Relaxed structures: β-AlIn0.25Ga0.75O3/β-Al0.25In0.5Ga1.25O3 on β-Al0.5In0.5GaO3(010)

Each layer is strained to the substrate's lattice, and an alloy is one ordered cell. In a superlattice, the layers' middles were held while the interfaces relaxed.

Bulk beta-AlIn0.25Ga0.75O3, strained in its (010) plane (AlIn0.25Ga0.75O3), relaxed in r2SCAN:
{"group": "Pm", "cell": {"a": 5.867, "b": 2.978, "c": 12.506, "beta": 102.9}, "sites": [["Al", "1a", 0.1972, 0, 0.9055], ["Al", "1a", 0.3304, 0, 0.668], ["Al", "1b", 0.2983, 0.5, 0.1427], ["Al", "1b", 0.6818, 0.5, 0.8427], ["Ga", "1a", 0.7849, 0, 0.0817], ["Ga", "1b", 0.2159, 0.5, 0.4206], ["Ga", "1b", 0.8145, 0.5, 0.6076], ["In", "1a", 0.6769, 0, 0.3423], ["O", "1a", 0.1023, 0, 0.1452], ["O", "1a", 0.277, 0, 0.51], ["O", "1a", 0.4313, 0, 0.828], ["O", "1a", 0.5391, 0, 0.1579], ["O", "1a", 0.7597, 0, 0.52], ["O", "1a", 0.8887, 0, 0.8408], ["O", "1b", 0.1315, 0.5, 0.6695], ["O", "1b", 0.2444, 0.5, 0.9856], ["O", "1b", 0.4042, 0.5, 0.3169], ["O", "1b", 0.5709, 0.5, 0.6848], ["O", "1b", 0.7307, 0.5, 0.9943], ["O", "1b", 0.9202, 0.5, 0.3361]]}

A superlattice of the two layers (18 Al, 28 Ga, 10 In and 84 O atoms), relaxed in r2SCAN:
140
Lattice="5.867 0 0 -2.7913 12.1905 0 0 0 21.3671" pbc="T T T"
Ga 4.394 1.033 0.044
O 0.206 1.816 0.043
O 2.734 1.942 0.026
In 3.02 4.138 0.047
O 2.973 6.284 0.018
Al -1.348 11.092 0.021
O 0.186 6.167 0.086
O -1.194 8.16 1.371
O 1.474 8.335 1.426
Ga 3.052 7.327 1.523
O -1.299 12.104 1.498
O 4.343 0.05 1.594
Al 1.353 1.797 1.569
O 1.5 3.814 1.573
O 4.411 4.053 1.592
Ga 0.073 5.026 1.555
Ga 1.722 10.336 1.555
Ga 4.403 1.077 3.128
O 0.23 1.825 3.119
O 2.736 1.947 3.097
In 2.994 4.139 3.12
O 2.978 6.314 3.087
In 0.04 8.084 3.077
O 0.305 10.239 3.131
O 2.931 10.286 3.117
Ga -1.314 11.195 3.115
O 0.177 5.937 3.164
O 4.372 0.103 4.691
Al 1.343 1.826 4.691
O 1.508 3.775 4.691
O 4.363 3.984 4.691
Ga 0.042 4.91 4.691
Ga 3.019 7.24 4.691
O -1.302 8.158 4.691
O 1.542 8.348 4.691
Ga 1.746 10.388 4.691
O -1.292 12.181 4.691
Ga 4.407 1.085 6.254
O 0.219 1.863 6.254
O 2.734 1.943 6.254
In 2.993 4.101 6.254
O 0.138 5.901 6.254
O 2.929 6.249 6.254
In 0.061 8.074 6.254
O 0.311 10.25 6.254
O 2.927 10.33 6.254
Ga -1.304 11.198 6.254
O 4.37 0.088 7.804
Al 1.345 1.822 7.815
O 1.508 3.771 7.815
O 4.362 3.978 7.816
Ga 0.041 4.907 7.805
Ga 3.02 7.264 7.81
O -1.297 8.177 7.83
O 1.529 8.346 7.829
Ga 1.736 10.367 7.81
O -1.291 12.173 7.824
O 0.178 5.935 9.328
Ga 4.398 1.076 9.355
O 0.222 1.827 9.368
O 2.73 1.944 9.389
In 2.988 4.142 9.371
O 2.981 6.314 9.397
In 0.04 8.073 9.427
O 0.305 10.231 9.368
O 2.929 10.266 9.375
Ga -1.318 11.174 9.38
O 4.342 0.046 10.882
Al 1.351 1.793 10.907
O 1.497 3.81 10.907
O 4.413 4.038 10.887
Ga 0.07 5.016 10.926
Ga 1.714 10.334 10.924
Ga 3.05 7.328 10.953
O -1.303 12.1 10.98
O -1.204 8.169 11.114
O 1.471 8.327 11.06
Ga 4.394 1.036 12.422
O 0.205 1.816 12.425
O 2.731 1.938 12.441
In 3.019 4.133 12.423
O 0.18 6.17 12.382
O 2.972 6.277 12.448
Al -1.348 11.081 12.445
Al 0.067 8.146 12.487
O 0.203 10.108 12.48
O 2.898 10.298 12.482
Al 1.355 1.754 13.923
O 1.488 3.863 13.921
O 4.463 4.094 13.918
Ga 0.094 5.126 13.915
Ga 3.077 7.387 13.915
O -1.1 8.131 13.949
O 1.436 8.341 13.928
Al 1.643 10.292 13.928
O -1.31 12.04 13.939
O 1.515 12.142 13.906
Ga 4.377 0.996 15.412
O 0.195 1.77 15.412
O 2.722 1.925 15.412
In 3.016 4.172 15.412
O 0.202 6.218 15.412
O 3.006 6.339 15.412
Al 0.074 8.143 15.412
O 0.219 10.094 15.412
O 2.867 10.25 15.412
Al -1.37 11.038 15.412
Al 1.352 1.74 16.9
O 1.487 3.863 16.9
O 4.461 4.097 16.9
Ga 0.093 5.127 16.9
Ga 3.083 7.407 16.9
O -1.097 8.161 16.9
O 1.438 8.348 16.9
Al 1.648 10.272 16.9
O -1.317 12.015 16.9
O 1.511 12.121 16.9
Ga 4.378 0.995 18.402
O 0.196 1.775 18.399
O 2.727 1.933 18.394
In 3.022 4.169 18.403
O 0.206 6.206 18.407
O 3.001 6.337 18.393
Al 0.071 8.138 18.388
O 0.213 10.096 18.403
O 2.86 10.267 18.402
Al -1.374 11.055 18.403
Al 1.351 1.764 19.9
O 1.493 3.861 19.904
O 4.458 4.104 19.91
Ga 0.097 5.127 19.912
Ga 3.078 7.379 19.902
O -1.095 8.118 19.872
O 1.441 8.344 19.895
Al 1.641 10.293 19.893
O -1.31 12.049 19.886
O 1.513 12.149 19.916
Al 0.065 8.148 21.346
O 0.198 10.108 21.35
O 2.896 10.31 21.352
